Relaxed structures: Pnnm CuSe2(010) on P-3m1 TiS2(0001)

6 cells of CuSe2(010) on 11 of TiS2(0001), with [10-2] along [5-4-10]; the film is strained by +0.4% and −1.5% in the plane and +1.2% along its normal. The learned potential PET-MAD placed the film on the substrate, for up to three pairs of terminations. DFT then relaxed up to 6 Å on each side of the interface, with the rest of the substrate held and the rest of the film rigid, and the same atoms of each slab alone.

The interface (24 Cu, 88 S, 48 Se and 44 Ti atoms), relaxed in r2SCAN+rVV10:
204
Lattice="-1.7061 8.8651 0 -11.9426 -2.955 0 0 0 48" pbc="T T F"
S -10.238 -1.976 7.148
S -11.944 0.979 7.148
S -8.532 0.979 7.148
S -5.12 0.979 7.148
S -1.708 0.979 7.148
S -10.238 3.934 7.148
S -6.826 3.934 7.148
S -3.414 3.934 7.148
S -8.532 6.889 7.148
S -5.12 6.889 7.148
S -1.708 6.889 7.148
Ti -10.242 -0.013 8.559
Ti -6.829 -0.013 8.559
Ti -3.417 -0.013 8.559
Ti -11.947 2.942 8.559
Ti -8.535 2.942 8.559
Ti -5.123 2.942 8.559
Ti -1.711 2.942 8.559
Ti -10.242 5.897 8.559
Ti -6.829 5.897 8.559
Ti -3.417 5.897 8.559
Ti -1.711 8.852 8.559
S -11.944 -0.99 9.963
S -8.532 -0.99 9.963
S -5.12 -0.99 9.963
S -10.238 1.965 9.963
S -6.826 1.965 9.963
S -3.414 1.965 9.963
S -11.944 4.92 9.963
S -8.532 4.92 9.963
S -5.12 4.92 9.963
S -1.708 4.92 9.963
S -3.414 7.875 9.963
S -10.236 -1.97 12.873
S -11.943 0.985 12.873
S -8.53 0.985 12.873
S -5.118 0.985 12.873
S -1.706 0.985 12.873
S -10.236 3.94 12.873
S -6.824 3.94 12.873
S -3.412 3.94 12.873
S -8.53 6.895 12.873
S -5.118 6.895 12.873
S -1.706 6.895 12.873
Ti -10.236 0 14.28
Ti -6.824 0 14.28
Ti -3.412 0 14.28
Ti 0 0 14.28
Ti -11.943 2.955 14.28
Ti -8.53 2.955 14.28
Ti -5.118 2.955 14.28
Ti -1.706 2.955 14.28
Ti -10.236 5.91 14.28
Ti -6.824 5.91 14.28
Ti -3.412 5.91 14.28
S -11.943 -0.985 15.687
S -8.53 -0.985 15.687
S -5.118 -0.985 15.687
S -10.236 1.97 15.687
S -6.824 1.97 15.687
S -3.412 1.97 15.687
S -11.943 4.925 15.687
S -8.53 4.925 15.687
S -5.118 4.925 15.687
S -1.706 4.925 15.687
S -3.412 7.88 15.687
S -10.236 -1.97 18.597
S -11.943 0.985 18.597
S -8.53 0.985 18.597
S -5.118 0.985 18.597
S -1.706 0.985 18.597
S -10.236 3.94 18.597
S -6.824 3.94 18.597
S -3.412 3.94 18.597
S -8.53 6.895 18.597
S -5.118 6.895 18.597
S -1.706 6.895 18.597
Ti -10.236 0 20.004
Ti -6.824 0 20.004
Ti -3.412 0 20.004
Ti 0 0 20.004
Ti -11.943 2.955 20.004
Ti -8.53 2.955 20.004
Ti -5.118 2.955 20.004
Ti -1.706 2.955 20.004
Ti -10.236 5.91 20.004
Ti -6.824 5.91 20.004
Ti -3.412 5.91 20.004
S -11.943 -0.985 21.411
S -8.53 -0.985 21.411
S -5.118 -0.985 21.411
S -10.236 1.97 21.411
S -6.824 1.97 21.411
S -3.412 1.97 21.411
S -11.943 4.925 21.411
S -8.53 4.925 21.411
S -5.118 4.925 21.411
S -1.706 4.925 21.411
S -3.412 7.88 21.411
S -10.243 -1.964 24.291
S -11.953 0.992 24.303
S -8.533 0.992 24.301
S -5.112 0.982 24.308
S -1.724 0.998 24.314
S -10.235 3.94 24.302
S -3.415 3.944 24.302
S -6.83 3.952 24.315
S -8.522 6.89 24.306
S -5.133 6.909 24.321
S -1.714 6.902 24.293
Ti -10.242 0.005 25.697
Ti -6.827 -0.002 25.685
Ti -3.414 0 25.732
Ti -0.009 0.014 25.69
Ti -11.948 2.96 25.689
Ti -8.532 2.95 25.718
Ti -5.122 2.96 25.691
Ti -1.711 2.961 25.71
Ti -10.24 5.909 25.681
Ti -6.824 5.904 25.735
Ti -3.42 5.923 25.692
S -11.941 -0.974 27.116
S -8.546 -0.995 27.085
S -5.128 -0.979 27.148
S -10.242 1.976 27.121
S -6.826 1.956 27.097
S -3.422 1.984 27.137
S -11.963 4.929 27.091
S -8.54 4.927 27.138
S -5.11 4.92 27.113
S -1.721 4.94 27.113
S -3.404 7.887 27.119
Se -1.779 1.426 29.965
Se -12.252 1.909 29.99
Se -6.348 3.45 30.028
Se -10.809 5.375 30.032
Se -4.942 6.877 29.979
Se -7.712 -0.012 30.055
Cu -2.296 3.697 30.835
Cu -12.805 4.185 30.843
Cu -9.68 -1.225 30.895
Cu -3.728 0.267 30.879
Cu -8.274 2.24 30.936
Cu -6.86 5.696 30.928
Se -3.053 6.05 31.146
Se -11.864 -2.333 31.194
Se -4.475 2.62 31.208
Se -5.889 -0.821 31.309
Se -10.44 1.122 31.284
Se -9.015 4.587 31.338
Se -8.858 -1.599 33.232
Se -2.868 -0.115 33.21
Se -7.423 1.854 33.249
Se -1.461 3.328 33.192
Se -11.991 3.816 33.203
Se -5.991 5.305 33.238
Cu -6.748 -0.477 33.941
Cu -0.78 1.009 33.917
Cu -11.302 1.496 33.913
Cu -5.326 2.976 33.944
Cu -9.88 4.94 33.93
Cu -3.909 6.429 33.942
Se -10.62 -0.833 34.578
Se -4.623 0.65 34.572
Se -9.191 2.615 34.594
Se -3.209 4.096 34.555
Se -7.756 6.065 34.592
Se -1.799 7.542 34.558
Se -7.624 -0.089 36.366
Se -1.653 1.389 36.366
Se -12.174 1.881 36.366
Se -6.202 3.358 36.366
Se -10.752 5.329 36.366
Se -4.781 6.806 36.366
Cu -9.735 -1.21 37.093
Cu -3.764 0.267 37.093
Cu -8.314 2.237 37.093
Cu -2.342 3.715 37.093
Cu -12.863 4.207 37.093
Cu -6.892 5.685 37.093
Se -11.858 -2.324 37.738
Se -5.886 -0.847 37.738
Se -10.436 1.123 37.738
Se -4.465 2.601 37.738
Se -9.014 4.571 37.738
Se -3.043 6.048 37.738
Se -8.936 -1.556 39.656
Se -2.965 -0.078 39.656
Se -7.514 1.892 39.656
Se -1.543 3.369 39.656
Se -12.064 3.862 39.656
Se -6.092 5.339 39.656
Cu -6.715 -0.486 40.031
Cu -0.744 0.992 40.031
Cu -11.265 1.484 40.031
Cu -5.293 2.962 40.031
Cu -9.843 4.932 40.031
Cu -3.872 6.409 40.031
Se -10.735 -0.771 40.949
Se -4.764 0.707 40.949
Se -9.313 2.677 40.949
Se -3.342 4.154 40.949
Se -7.891 6.124 40.949
Se -1.92 7.602 40.949

The strained slab of Pnnm CuSe2(010) alone (24 Cu and 48 Se atoms), relaxed in r2SCAN+rVV10:
72
Lattice="-1.7061 8.8651 0 -11.9426 -2.955 0 0 0 24" pbc="T T F"
Se -7.723 -0.041 6.497
Se -1.752 1.436 6.497
Se -12.273 1.929 6.497
Se -6.301 3.406 6.497
Se -10.851 5.376 6.497
Se -4.88 6.854 6.497
Cu -9.668 -1.234 7.406
Cu -3.696 0.244 7.407
Cu -8.246 2.214 7.406
Cu -2.275 3.691 7.407
Cu -12.796 4.184 7.407
Cu -6.824 5.661 7.407
Se -11.851 -2.329 7.736
Se -5.88 -0.852 7.736
Se -10.429 1.118 7.736
Se -4.458 2.596 7.736
Se -9.008 4.566 7.736
Se -3.036 6.043 7.737
Se -8.831 -1.607 9.733
Se -2.859 -0.13 9.733
Se -7.409 1.84 9.733
Se -1.438 3.317 9.733
Se -11.959 3.81 9.733
Se -5.987 5.287 9.733
Cu -6.738 -0.482 10.445
Cu -0.766 0.996 10.446
Cu -11.287 1.488 10.446
Cu -5.316 2.966 10.445
Cu -9.866 4.936 10.446
Cu -3.894 6.413 10.445
Se -10.594 -0.84 11.08
Se -4.622 0.638 11.081
Se -9.172 2.608 11.081
Se -3.2 4.085 11.081
Se -7.75 6.055 11.081
Se -1.779 7.533 11.081
Se -7.605 -0.101 12.872
Se -1.633 1.376 12.872
Se -12.154 1.869 12.872
Se -6.183 3.346 12.872
Se -10.732 5.317 12.872
Se -4.761 6.794 12.872
Cu -9.716 -1.222 13.599
Cu -3.744 0.255 13.599
Cu -8.294 2.225 13.599
Cu -2.323 3.703 13.599
Cu -12.843 4.195 13.599
Cu -6.872 5.673 13.599
Se -11.838 -2.336 14.244
Se -5.867 -0.859 14.244
Se -10.416 1.111 14.244
Se -4.445 2.589 14.244
Se -8.994 4.559 14.244
Se -3.023 6.036 14.244
Se -8.916 -1.568 16.162
Se -2.945 -0.091 16.162
Se -7.494 1.879 16.162
Se -1.523 3.357 16.162
Se -12.044 3.849 16.162
Se -6.073 5.327 16.162
Cu -6.695 -0.498 16.536
Cu -0.724 0.98 16.536
Cu -11.245 1.472 16.536
Cu -5.274 2.95 16.536
Cu -9.823 4.92 16.536
Cu -3.852 6.397 16.536
Se -10.715 -0.783 17.455
Se -4.744 0.695 17.455
Se -9.293 2.665 17.455
Se -3.322 4.142 17.455
Se -7.872 6.112 17.455
Se -1.901 7.59 17.455
